Relaxed structures from a DFT study of Zr in place of Ga at the 180° domain wall on (21-30) in wurtzite GaN

They can include metastable forms and reference structures, such as a clean host or a free molecule. Learned potentials proposed many of the starting structures, and made any amorphous part.

The defect with the wall at one place (Ga107N108Zr, charge +1), relaxed in r2SCAN+rVV10:
216
Lattice="10.3488 0 0 0 8.4054 0 -0.0001 2.9988 28.1843" pbc="T T T"
N 2.782 0.243 0.389
N 7.956 0.243 0.389
Ga 4.756 0.259 0.396
Ga 9.931 0.259 0.394
N 0.194 2.028 0.738
Ga 2.17 2.012 0.74
N 5.368 2.029 0.74
Ga 7.343 2.011 0.74
N 2.778 5.657 1.439
Ga 4.757 5.66 1.448
N 7.952 5.657 1.439
Ga 9.931 5.661 1.444
Ga 2.148 7.441 1.742
Ga 7.322 7.441 1.741
N 0.21 7.449 1.754
N 5.384 7.45 1.756
Ga 4.734 2.649 2.442
Ga 9.908 2.649 2.438
N 2.793 2.651 2.451
N 7.967 2.651 2.45
N 0.207 4.44 2.793
Ga 2.15 4.446 2.785
N 5.381 4.44 2.8
Ga 7.323 4.446 2.784
N 2.789 8.052 3.484
Ga 4.735 8.055 3.486
N 7.963 8.052 3.483
Ga 9.909 8.054 3.481
N 0.203 1.445 3.827
Ga 2.15 1.443 3.827
N 5.376 1.447 3.834
Ga 7.323 1.443 3.827
N 2.79 5.047 4.526
Ga 4.736 5.047 4.525
N 7.963 5.047 4.524
Ga 9.91 5.048 4.515
N 0.203 6.846 4.863
Ga 2.152 6.848 4.858
N 5.377 6.848 4.87
Ga 7.326 6.848 4.858
Ga 9.912 2.045 5.548
N 2.79 2.046 5.565
Ga 4.738 2.046 5.558
N 7.964 2.046 5.563
N 0.204 3.844 5.895
Ga 2.152 3.846 5.899
N 5.376 3.846 5.914
Ga 7.323 3.846 5.897
N 2.789 7.449 6.601
Ga 4.738 7.449 6.595
N 7.964 7.449 6.599
Ga 9.912 7.448 6.586
N 0.203 0.841 6.938
Ga 2.151 0.843 6.937
Ga 7.324 0.843 6.936
N 5.376 0.844 6.952
N 2.791 4.448 7.643
Ga 4.739 4.448 7.638
N 7.962 4.447 7.639
Ga 9.91 4.448 7.607
N 0.202 6.242 7.975
Ga 2.149 6.247 7.97
N 5.375 6.25 7.99
Ga 7.321 6.247 7.969
N 2.788 1.442 8.682
Ga 4.735 1.446 8.672
N 7.962 1.443 8.68
Ga 9.91 1.444 8.652
N 0.205 3.246 8.992
Ga 2.151 3.241 9.005
N 5.371 3.244 9.037
Ga 7.315 3.241 9.004
Ga 4.736 6.848 9.716
Ga 9.908 6.839 9.694
N 2.794 6.851 9.716
N 7.966 6.852 9.713
N 0.21 8.627 10.033
Ga 2.153 8.643 10.056
N 5.374 8.647 10.071
Ga 7.312 8.643 10.05
N 7.968 3.852 10.748
Ga 9.898 3.877 10.684
N 2.798 3.847 10.761
Ga 4.744 3.855 10.769
N 0.19 5.645 11.081
Ga 2.174 5.639 11.062
N 5.359 5.642 11.085
Ga 7.337 5.641 11.059
Ga 9.912 9.244 11.71
N 2.78 9.261 11.783
Ga 4.766 9.282 11.779
N 7.949 9.259 11.768
N 0.182 2.619 12.007
Ga 2.189 2.623 12.089
Ga 7.353 2.63 12.097
N 5.386 2.651 12.146
N 2.236 6.249 12.919
Ga 0.265 6.328 12.897
Ga 5.427 6.269 12.916
N 7.403 6.262 12.909
Ga 2.852 8.021 13.276
N 4.821 8.037 13.275
Ga 8.014 8.032 13.269
N 9.999 8.083 13.269
Zr 0.135 3.247 13.952
N 2.233 3.25 13.966
N 7.527 3.248 13.96
Ga 5.467 3.255 13.98
N 4.826 5.042 14.291
Ga 2.886 5.059 14.284
Ga 7.999 5.1 14.297
N 9.957 5.188 14.315
Ga 0.288 8.596 15.017
N 2.228 8.65 14.993
Ga 5.449 8.64 14.988
N 7.391 8.635 14.991
N 4.83 2.046 15.334
Ga 2.885 2.033 15.35
Ga 7.998 2.009 15.385
N 9.957 1.953 15.448
N 2.236 5.644 16.024
N 7.392 5.648 16.041
Ga 5.446 5.651 16.048
Ga 0.294 5.676 16.087
Ga 2.872 7.447 16.395
Ga 8.035 7.444 16.399
N 9.984 7.445 16.413
N 4.814 7.451 16.38
N 2.233 2.638 17.072
Ga 5.446 2.645 17.095
N 7.392 2.642 17.091
Ga 0.289 2.627 17.152
Ga 2.866 4.444 17.429
N 4.811 4.446 17.418
Ga 8.035 4.443 17.43
N 9.99 4.434 17.417
N 2.225 8.046 18.114
Ga 5.451 8.046 18.125
N 7.4 8.048 18.117
Ga 0.279 8.05 18.148
Ga 2.868 9.843 18.478
N 4.812 9.846 18.462
Ga 8.035 9.845 18.487
N 9.984 9.841 18.501
N 2.224 5.043 19.149
Ga 0.276 5.044 19.173
Ga 5.451 5.045 19.163
N 7.401 5.044 19.151
Ga 2.865 6.843 19.511
N 4.812 6.845 19.498
Ga 8.036 6.844 19.513
N 9.985 6.84 19.507
Ga 0.278 10.447 20.232
N 2.225 10.448 20.197
Ga 5.449 10.448 20.208
N 7.396 10.448 20.202
Ga 2.864 3.844 20.547
N 4.812 3.844 20.536
Ga 8.036 3.843 20.55
N 9.985 3.843 20.543
Ga 0.276 7.444 21.249
N 2.224 7.445 21.231
Ga 5.45 7.446 21.241
N 7.398 7.446 21.233
Ga 2.864 9.245 21.59
N 4.811 9.245 21.58
Ga 8.036 9.245 21.593
N 9.984 9.241 21.592
Ga 0.276 4.445 22.283
N 2.224 4.444 22.268
Ga 5.449 4.444 22.278
N 7.397 4.445 22.27
Ga 2.863 6.244 22.624
N 4.811 6.243 22.616
Ga 8.037 6.244 22.625
N 9.985 6.242 22.621
Ga 0.275 9.846 23.329
N 2.224 9.847 23.313
Ga 5.448 9.847 23.321
N 7.397 9.848 23.316
Ga 2.865 3.243 23.656
N 4.811 3.243 23.653
Ga 8.039 3.243 23.657
N 9.986 3.243 23.656
N 2.224 6.843 24.348
N 7.398 6.843 24.349
Ga 0.277 6.846 24.355
Ga 5.451 6.847 24.352
Ga 2.866 8.64 24.696
N 4.812 8.643 24.697
Ga 8.04 8.64 24.697
N 9.986 8.642 24.701
Ga 0.277 3.844 25.396
N 2.22 3.849 25.382
Ga 5.451 3.844 25.394
N 7.394 3.849 25.382
Ga 2.867 5.641 25.739
N 4.808 5.639 25.729
Ga 8.041 5.641 25.739
N 9.982 5.638 25.73
N 2.217 9.245 26.425
N 7.39 9.245 26.425
Ga 0.279 9.253 26.44
Ga 5.453 9.254 26.439
Ga 2.845 11.035 26.733
N 4.824 11.039 26.741
Ga 8.018 11.034 26.733
N 9.997 11.038 26.741
Ga 0.258 6.278 27.439
N 2.233 6.261 27.441
Ga 5.431 6.278 27.44
N 7.407 6.261 27.441
Ga 2.845 8.031 27.785
N 4.82 8.046 27.791
Ga 8.018 8.03 27.784
N 9.993 8.045 27.79

The defect with the wall at one place (Ga107N108Zr, charge +1), relaxed in r2SCAN+rVV10:
216
Lattice="10.3488 0 0 0 8.4054 0 -0.0001 2.9988 28.1843" pbc="T T T"
N 2.782 0.243 0.39
N 7.956 0.243 0.389
Ga 4.756 0.259 0.396
Ga 9.931 0.259 0.395
N 0.194 2.028 0.739
Ga 2.17 2.012 0.741
N 5.368 2.029 0.741
Ga 7.343 2.011 0.74
N 2.778 5.657 1.439
Ga 4.756 5.661 1.447
N 7.951 5.657 1.438
Ga 9.931 5.661 1.444
Ga 2.148 7.442 1.742
Ga 7.322 7.441 1.741
N 0.21 7.449 1.754
N 5.384 7.45 1.757
Ga 4.734 2.649 2.442
Ga 9.908 2.649 2.439
N 2.793 2.651 2.452
N 7.967 2.651 2.451
N 0.207 4.44 2.792
Ga 2.149 4.447 2.784
N 5.381 4.441 2.799
Ga 7.322 4.446 2.783
N 2.788 8.052 3.485
Ga 4.734 8.055 3.486
N 7.963 8.052 3.483
Ga 9.909 8.054 3.482
N 0.202 1.446 3.828
Ga 2.15 1.443 3.828
N 5.376 1.447 3.834
Ga 7.323 1.443 3.827
N 2.789 5.048 4.525
Ga 4.735 5.048 4.524
N 7.963 5.048 4.523
Ga 9.909 5.049 4.513
N 0.202 6.847 4.864
Ga 2.152 6.849 4.86
N 5.376 6.849 4.871
Ga 7.325 6.849 4.859
Ga 9.911 2.045 5.549
N 2.789 2.046 5.566
Ga 4.737 2.046 5.559
N 7.963 2.047 5.563
N 0.203 3.844 5.893
Ga 2.151 3.847 5.897
N 5.375 3.846 5.912
Ga 7.322 3.847 5.895
N 2.788 7.45 6.604
N 7.963 7.45 6.6
Ga 9.911 7.45 6.586
Ga 4.737 7.45 6.595
N 0.202 0.843 6.941
Ga 2.15 0.844 6.938
Ga 7.323 0.844 6.937
N 5.375 0.845 6.953
N 2.79 4.449 7.639
Ga 4.737 4.449 7.634
N 7.96 4.449 7.635
Ga 9.908 4.449 7.603
N 0.201 6.241 7.976
Ga 2.15 6.247 7.976
N 5.373 6.249 7.991
Ga 7.321 6.248 7.972
N 2.786 1.446 8.685
Ga 4.736 1.445 8.676
N 7.962 1.446 8.682
Ga 9.911 1.444 8.659
Ga 2.15 3.248 9.004
N 5.37 3.248 9.032
Ga 7.314 3.246 9
N 0.204 3.251 8.988
N 2.785 6.843 9.724
N 7.96 6.846 9.715
Ga 9.907 6.842 9.688
Ga 4.733 6.851 9.711
N 0.203 8.631 10.041
Ga 2.15 8.641 10.049
Ga 7.313 8.643 10.044
N 5.368 8.651 10.076
N 7.963 3.86 10.742
Ga 9.896 3.873 10.678
N 2.793 3.857 10.757
Ga 4.743 3.85 10.761
N 0.198 5.65 11.112
N 5.374 5.647 11.108
Ga 2.147 5.652 11.111
Ga 7.311 5.651 11.091
Ga 9.898 9.221 11.748
N 2.796 9.246 11.804
N 7.967 9.245 11.791
Ga 4.741 9.259 11.81
N 0.179 2.614 11.994
Ga 2.19 2.625 12.074
N 5.381 2.644 12.134
Ga 7.351 2.633 12.081
N 2.781 6.259 12.831
Ga 4.761 6.282 12.814
N 7.936 6.278 12.808
Ga 9.901 6.347 12.789
Ga 2.178 8.036 13.171
N 0.197 8.093 13.173
N 5.357 8.056 13.179
Ga 7.327 8.051 13.16
N 7.525 3.242 13.947
Zr 0.136 3.25 13.94
N 2.233 3.239 13.956
Ga 5.468 3.257 13.966
Ga 2.871 5.028 14.326
N 4.849 5.027 14.311
Ga 7.973 5.08 14.319
N 9.987 5.171 14.337
N 2.243 8.649 15.018
Ga 5.425 8.649 15.029
N 7.405 8.638 15.014
Ga 0.268 8.603 15.057
Ga 2.886 2.023 15.344
N 4.827 2.053 15.329
Ga 8.001 2.003 15.377
N 9.956 1.96 15.446
N 2.233 5.644 16.034
Ga 5.448 5.648 16.043
N 7.392 5.651 16.043
Ga 0.295 5.673 16.087
Ga 2.872 7.446 16.39
N 4.809 7.442 16.385
Ga 8.036 7.447 16.393
N 9.981 7.437 16.422
N 2.235 2.639 17.069
Ga 5.448 2.649 17.094
N 7.394 2.644 17.085
Ga 0.292 2.63 17.152
Ga 2.87 4.44 17.436
N 4.814 4.447 17.421
Ga 8.039 4.441 17.433
N 9.992 4.435 17.422
N 2.227 8.043 18.116
Ga 5.454 8.045 18.13
N 7.401 8.046 18.117
Ga 0.282 8.05 18.155
Ga 2.868 9.842 18.475
N 4.814 9.845 18.459
Ga 8.035 9.844 18.482
N 9.985 9.841 18.499
Ga 0.278 5.043 19.175
N 2.225 5.043 19.152
Ga 5.453 5.045 19.165
N 7.402 5.044 19.151
Ga 2.866 6.843 19.512
N 4.813 6.844 19.5
Ga 8.038 6.844 19.513
N 9.986 6.84 19.51
Ga 0.279 10.447 20.231
N 2.227 10.447 20.195
Ga 5.45 10.447 20.206
N 7.397 10.448 20.199
Ga 2.866 3.842 20.549
N 4.813 3.843 20.537
Ga 8.038 3.843 20.549
N 9.986 3.842 20.544
N 2.225 7.445 21.233
Ga 5.451 7.445 21.242
N 7.399 7.445 21.234
Ga 0.277 7.444 21.251
Ga 2.865 9.244 21.589
N 4.812 9.245 21.579
Ga 8.037 9.245 21.592
N 9.985 9.241 21.592
Ga 0.277 4.444 22.284
N 2.225 4.444 22.27
Ga 5.451 4.443 22.278
N 7.398 4.444 22.27
Ga 2.864 6.243 22.625
N 4.812 6.242 22.616
Ga 8.037 6.243 22.625
N 9.985 6.241 22.622
Ga 0.275 9.846 23.328
N 2.225 9.847 23.313
Ga 5.449 9.847 23.321
N 7.398 9.847 23.314
Ga 2.866 3.242 23.657
N 4.812 3.243 23.654
Ga 8.04 3.242 23.657
N 9.986 3.242 23.657
N 2.225 6.843 24.349
N 7.399 6.843 24.349
Ga 0.277 6.846 24.356
Ga 5.452 6.846 24.352
Ga 2.867 8.64 24.696
N 4.813 8.643 24.697
Ga 8.04 8.64 24.697
N 9.986 8.642 24.701
Ga 0.278 3.843 25.396
N 2.22 3.849 25.382
Ga 5.452 3.843 25.395
N 7.394 3.849 25.382
Ga 2.868 5.64 25.739
N 4.808 5.639 25.73
Ga 8.041 5.64 25.739
N 9.982 5.638 25.731
N 2.217 9.245 26.425
N 7.391 9.245 26.425
Ga 0.279 9.253 26.44
Ga 5.453 9.254 26.438
Ga 2.845 11.034 26.733
N 4.824 11.038 26.742
Ga 8.019 11.034 26.733
N 9.998 11.038 26.742
Ga 0.258 6.278 27.44
N 2.233 6.261 27.441
Ga 5.432 6.278 27.44
N 7.407 6.261 27.441
Ga 2.845 8.031 27.785
N 4.82 8.046 27.791
Ga 8.018 8.03 27.784
N 9.993 8.045 27.79

The defect with the wall at one place (Ga107N108Zr, charge +1), relaxed in r2SCAN+rVV10:
216
Lattice="10.3488 0 0 0 8.4054 0 -0.0001 2.9988 28.1843" pbc="T T T"
N 2.785 0.243 0.392
N 7.959 0.243 0.392
Ga 4.76 0.259 0.398
Ga 9.933 0.259 0.398
N 0.197 2.028 0.741
Ga 2.173 2.011 0.742
N 5.371 2.029 0.742
Ga 7.346 2.012 0.742
N 2.781 5.657 1.441
Ga 4.76 5.661 1.449
N 7.954 5.657 1.441
Ga 9.933 5.661 1.447
Ga 2.151 7.441 1.744
Ga 7.325 7.441 1.744
N 0.213 7.449 1.757
N 5.387 7.45 1.759
Ga 4.737 2.649 2.443
Ga 9.911 2.649 2.441
N 2.796 2.651 2.453
N 7.97 2.651 2.453
N 0.21 4.44 2.796
Ga 2.152 4.446 2.786
N 5.384 4.441 2.801
Ga 7.326 4.446 2.787
N 2.791 8.051 3.487
Ga 4.737 8.055 3.488
N 7.965 8.051 3.487
Ga 9.912 8.054 3.485
N 0.205 1.446 3.83
Ga 2.152 1.443 3.829
N 5.379 1.447 3.835
Ga 7.326 1.443 3.829
N 2.792 5.048 4.526
Ga 4.738 5.048 4.526
N 7.965 5.047 4.528
Ga 9.912 5.048 4.518
N 0.205 6.847 4.868
Ga 2.154 6.848 4.862
N 5.379 6.848 4.873
Ga 7.328 6.848 4.863
N 2.792 2.047 5.566
Ga 4.74 2.046 5.559
N 7.966 2.047 5.566
Ga 9.914 2.045 5.552
N 0.206 3.844 5.898
Ga 2.154 3.847 5.899
N 5.378 3.846 5.914
Ga 7.325 3.846 5.901
N 2.791 7.449 6.605
Ga 4.739 7.45 6.597
N 7.966 7.449 6.606
Ga 9.914 7.449 6.591
N 0.205 0.842 6.942
Ga 2.153 0.844 6.938
Ga 7.326 0.844 6.939
N 5.378 0.845 6.953
N 2.793 4.449 7.639
Ga 4.74 4.449 7.634
N 7.963 4.448 7.643
Ga 9.911 4.449 7.61
N 0.204 6.242 7.981
Ga 2.153 6.246 7.977
N 5.376 6.249 7.994
Ga 7.324 6.248 7.979
N 2.788 1.447 8.682
Ga 4.737 1.445 8.673
N 7.965 1.446 8.683
Ga 9.913 1.443 8.658
N 0.203 3.248 8.996
Ga 2.152 3.249 9.007
N 5.376 3.246 9.031
Ga 7.322 3.245 9.012
N 2.788 6.845 9.725
Ga 4.738 6.849 9.716
N 7.963 6.847 9.725
Ga 9.911 6.838 9.698
N 0.203 8.632 10.041
Ga 2.151 8.644 10.046
Ga 7.318 8.648 10.048
N 5.375 8.652 10.07
N 2.796 3.857 10.75
Ga 4.743 3.858 10.747
Ga 9.9 3.866 10.689
N 7.955 3.845 10.764
N 0.195 5.649 11.12
Ga 2.147 5.649 11.1
Ga 7.318 5.649 11.097
N 5.375 5.652 11.116
Ga 9.901 9.222 11.746
N 2.802 9.247 11.792
Ga 4.743 9.243 11.8
N 7.96 9.258 11.796
N 0.232 2.61 12.015
Ga 2.188 2.633 12.094
Ga 7.3 2.64 12.134
N 5.357 2.649 12.161
N 7.963 6.248 12.847
N 2.798 6.26 12.841
Ga 4.74 6.262 12.847
Ga 9.898 6.316 12.833
N 5.363 8.046 13.17
Ga 7.336 8.043 13.152
N 0.187 8.087 13.164
Ga 2.173 8.052 13.154
N 2.662 3.253 13.882
Ga 4.72 3.274 13.87
N 7.953 3.257 13.873
Zr 10.052 3.263 13.888
N 5.339 5.043 14.222
Ga 7.318 5.049 14.213
Ga 2.22 5.094 14.239
N 0.208 5.189 14.256
Ga 0.271 8.598 15.046
N 2.234 8.629 15.011
N 7.412 8.642 15.002
Ga 5.427 8.664 15.012
Ga 2.834 1.996 15.387
N 4.803 2.034 15.352
Ga 8.002 1.991 15.393
N 10.01 1.955 15.464
N 7.41 5.648 16.05
Ga 0.295 5.686 16.14
N 2.263 5.654 16.081
Ga 5.428 5.658 16.08
Ga 2.885 7.447 16.393
Ga 8.035 7.434 16.379
N 9.975 7.443 16.418
N 4.818 7.454 16.378
N 2.228 2.642 17.092
Ga 5.451 2.646 17.075
N 7.399 2.647 17.077
Ga 0.296 2.631 17.162
Ga 2.88 4.436 17.442
N 4.817 4.438 17.425
Ga 8.04 4.448 17.422
N 9.989 4.431 17.429
N 2.231 8.049 18.117
N 7.407 8.046 18.109
Ga 5.462 8.051 18.128
Ga 0.284 8.056 18.154
Ga 2.877 9.841 18.487
Ga 8.038 9.842 18.482
N 9.985 9.842 18.506
N 4.822 9.85 18.459
N 7.408 5.042 19.15
Ga 0.283 5.043 19.184
N 2.229 5.041 19.158
Ga 5.461 5.044 19.169
Ga 2.869 6.843 19.511
N 4.818 6.844 19.495
Ga 8.041 6.844 19.508
N 9.991 6.841 19.508
Ga 0.283 10.446 20.235
N 2.231 10.448 20.203
Ga 5.455 10.449 20.206
N 7.402 10.448 20.197
N 4.817 3.843 20.539
Ga 8.041 3.843 20.549
N 9.99 3.842 20.549
Ga 2.869 3.843 20.554
N 2.229 7.445 21.233
Ga 5.455 7.446 21.24
N 7.403 7.445 21.23
Ga 0.281 7.444 21.251
Ga 2.869 9.244 21.593
N 4.816 9.245 21.579
Ga 8.04 9.244 21.591
N 9.988 9.241 21.596
Ga 0.28 4.444 22.288
N 2.228 4.444 22.274
Ga 5.455 4.443 22.28
N 7.402 4.444 22.27
Ga 2.868 6.244 22.626
N 4.816 6.243 22.616
Ga 8.041 6.244 22.624
N 9.989 6.242 22.622
Ga 0.279 9.845 23.331
N 2.228 9.847 23.317
Ga 5.453 9.847 23.321
N 7.402 9.847 23.314
Ga 2.87 3.242 23.66
N 4.816 3.243 23.655
Ga 8.043 3.242 23.658
N 9.99 3.242 23.66
N 7.402 6.843 24.349
Ga 0.281 6.846 24.357
N 2.228 6.843 24.35
Ga 5.455 6.846 24.352
Ga 2.87 8.64 24.698
N 4.816 8.643 24.698
Ga 8.044 8.64 24.697
N 9.99 8.642 24.704
Ga 0.281 3.843 25.399
N 2.224 3.849 25.385
Ga 5.456 3.843 25.396
N 7.398 3.849 25.383
Ga 2.871 5.641 25.741
N 4.812 5.639 25.73
Ga 8.045 5.641 25.74
N 9.986 5.638 25.733
N 2.22 9.245 26.427
N 7.394 9.245 26.426
Ga 0.282 9.253 26.443
Ga 5.457 9.254 26.439
Ga 2.848 11.034 26.735
N 4.827 11.039 26.743
Ga 8.022 11.034 26.735
N 10.001 11.038 26.744
Ga 0.261 6.278 27.442
N 2.236 6.261 27.443
Ga 5.435 6.278 27.441
N 7.41 6.261 27.442
Ga 2.849 8.03 27.787
N 4.823 8.046 27.793
Ga 8.022 8.03 27.786
N 9.996 8.046 27.793

The defect with the wall at one place (Ga107N108Zr, charge +1), relaxed in r2SCAN+rVV10:
216
Lattice="10.3488 0 0 0 8.4054 0 -0.0001 2.9988 28.1843" pbc="T T T"
N 2.785 0.243 0.392
N 7.958 0.243 0.391
Ga 4.759 0.259 0.398
Ga 9.933 0.259 0.397
N 0.197 2.028 0.741
Ga 2.172 2.011 0.743
N 5.371 2.029 0.743
Ga 7.346 2.011 0.742
N 2.78 5.657 1.442
N 7.954 5.656 1.441
Ga 9.933 5.661 1.448
Ga 4.759 5.661 1.45
Ga 2.15 7.441 1.744
Ga 7.324 7.441 1.744
N 0.212 7.449 1.757
N 5.386 7.45 1.759
Ga 4.736 2.649 2.444
Ga 9.91 2.648 2.442
N 2.795 2.65 2.454
N 7.969 2.65 2.454
N 0.209 4.44 2.797
Ga 2.151 4.446 2.787
N 5.383 4.44 2.802
Ga 7.325 4.446 2.787
N 2.79 8.051 3.486
Ga 4.736 8.054 3.488
N 7.964 8.051 3.486
Ga 9.91 8.054 3.485
N 0.203 1.445 3.832
Ga 2.151 1.442 3.83
N 5.377 1.446 3.836
Ga 7.325 1.442 3.83
N 2.79 5.047 4.528
Ga 4.736 5.047 4.527
N 7.964 5.046 4.529
Ga 9.91 5.047 4.519
N 0.203 6.847 4.868
Ga 2.153 6.848 4.862
N 5.377 6.848 4.873
Ga 7.326 6.848 4.862
N 2.79 2.046 5.567
Ga 4.738 2.045 5.56
N 7.964 2.046 5.567
Ga 9.912 2.044 5.553
N 0.203 3.844 5.902
Ga 2.152 3.846 5.901
N 5.376 3.845 5.915
Ga 7.324 3.846 5.902
N 2.789 7.449 6.605
Ga 4.737 7.449 6.597
N 7.963 7.449 6.605
Ga 9.911 7.449 6.59
N 0.202 0.842 6.945
Ga 2.151 0.843 6.94
Ga 7.323 0.843 6.941
N 5.375 0.844 6.954
N 2.789 4.447 7.642
Ga 4.737 4.447 7.635
N 7.961 4.447 7.644
Ga 9.909 4.448 7.614
N 0.201 6.242 7.981
Ga 2.151 6.246 7.977
N 5.374 6.248 7.992
Ga 7.321 6.247 7.977
N 2.786 1.446 8.685
Ga 4.735 1.445 8.675
N 7.962 1.445 8.685
Ga 9.909 1.443 8.661
N 0.201 3.247 9.003
Ga 2.15 3.247 9.011
N 5.373 3.246 9.033
Ga 7.319 3.244 9.013
N 2.785 6.846 9.722
Ga 4.734 6.848 9.713
N 7.961 6.847 9.722
Ga 9.907 6.841 9.696
N 0.2 8.635 10.048
Ga 2.15 8.645 10.054
N 5.372 8.648 10.072
Ga 7.317 8.646 10.054
Ga 9.902 3.863 10.698
N 7.955 3.846 10.767
N 2.788 3.857 10.756
Ga 4.735 3.855 10.751
N 0.193 5.651 11.112
Ga 2.145 5.654 11.099
N 5.372 5.652 11.113
Ga 7.315 5.652 11.095
N 2.789 9.238 11.8
Ga 4.735 9.241 11.795
N 7.954 9.25 11.803
Ga 9.899 9.224 11.751
N 0.228 2.62 12.048
Ga 2.19 2.633 12.107
Ga 7.277 2.633 12.114
N 5.341 2.647 12.158
N 2.79 6.266 12.837
Ga 4.733 6.257 12.839
N 7.96 6.253 12.841
Ga 9.901 6.302 12.822
N 5.379 8.049 13.194
N 0.199 8.081 13.187
Ga 2.147 8.058 13.196
Ga 7.317 8.051 13.196
N 2.736 3.245 13.896
N 7.893 3.242 13.89
Ga 4.714 3.252 13.903
Zr 9.955 3.253 13.905
N 5.322 5.047 14.217
Ga 2.225 5.083 14.223
Ga 7.292 5.063 14.197
N 0.215 5.162 14.235
N 2.782 8.648 14.912
Ga 9.931 8.626 14.933
Ga 4.759 8.668 14.909
N 7.955 8.657 14.911
Ga 2.225 2.009 15.308
N 5.332 2.047 15.271
Ga 7.297 2.002 15.277
N 0.223 1.971 15.359
N 7.405 5.637 16.041
N 2.26 5.647 16.068
Ga 0.299 5.691 16.116
Ga 5.426 5.661 16.072
Ga 2.865 7.422 16.427
N 4.835 7.438 16.405
Ga 8.009 7.406 16.417
N 9.988 7.429 16.431
N 7.413 2.644 17.096
N 2.267 2.654 17.122
Ga 5.43 2.657 17.131
Ga 0.3 2.646 17.192
Ga 2.888 4.442 17.438
N 4.818 4.449 17.428
Ga 8.043 4.432 17.411
N 9.992 4.437 17.415
Ga 5.464 8.05 18.125
N 7.404 8.05 18.117
Ga 0.286 8.055 18.14
N 2.228 8.054 18.122
Ga 2.883 9.842 18.488
N 4.82 9.841 18.473
Ga 8.042 9.847 18.468
N 9.986 9.838 18.495
N 7.414 5.044 19.143
Ga 0.285 5.05 19.177
N 2.231 5.048 19.156
Ga 5.467 5.051 19.172
Ga 2.873 6.845 19.517
N 4.82 6.848 19.501
Ga 8.046 6.843 19.512
N 9.994 6.845 19.506
Ga 0.285 10.446 20.232
N 2.232 10.448 20.204
Ga 5.462 10.448 20.215
N 7.408 10.447 20.195
Ga 2.871 3.845 20.55
N 4.82 3.844 20.537
Ga 8.044 3.843 20.543
N 9.993 3.843 20.54
Ga 0.283 7.445 21.248
N 2.231 7.448 21.236
Ga 5.457 7.447 21.243
N 7.406 7.446 21.231
Ga 2.871 9.246 21.595
N 4.819 9.246 21.584
Ga 8.043 9.246 21.589
N 9.991 9.242 21.592
Ga 0.282 4.444 22.283
N 2.231 4.445 22.272
Ga 5.457 4.444 22.28
N 7.405 4.444 22.267
Ga 2.87 6.244 22.627
N 4.818 6.244 22.617
Ga 8.043 6.243 22.624
N 9.991 6.242 22.62
Ga 0.281 9.846 23.33
N 2.23 9.848 23.318
Ga 5.455 9.847 23.324
N 7.404 9.847 23.314
Ga 2.871 3.243 23.659
N 4.818 3.244 23.655
Ga 8.045 3.243 23.656
N 9.992 3.243 23.656
N 7.404 6.843 24.348
Ga 0.282 6.846 24.355
N 2.23 6.843 24.35
Ga 5.457 6.847 24.354
Ga 2.872 8.64 24.699
N 4.818 8.643 24.7
Ga 8.046 8.64 24.697
N 9.991 8.642 24.702
Ga 0.282 3.844 25.397
N 2.225 3.85 25.384
Ga 5.457 3.844 25.396
N 7.399 3.849 25.382
Ga 2.872 5.641 25.741
N 4.813 5.639 25.731
Ga 8.046 5.641 25.74
N 9.987 5.639 25.732
N 2.221 9.245 26.428
N 7.395 9.245 26.426
Ga 0.283 9.253 26.442
Ga 5.457 9.254 26.441
Ga 2.849 11.034 26.735
N 4.828 11.039 26.744
Ga 8.023 11.034 26.734
N 10.002 11.038 26.743
Ga 0.261 6.278 27.442
N 2.237 6.261 27.443
Ga 5.435 6.278 27.442
N 7.411 6.26 27.442
Ga 2.849 8.03 27.787
N 4.823 8.047 27.794
Ga 8.022 8.03 27.786
N 9.997 8.046 27.793
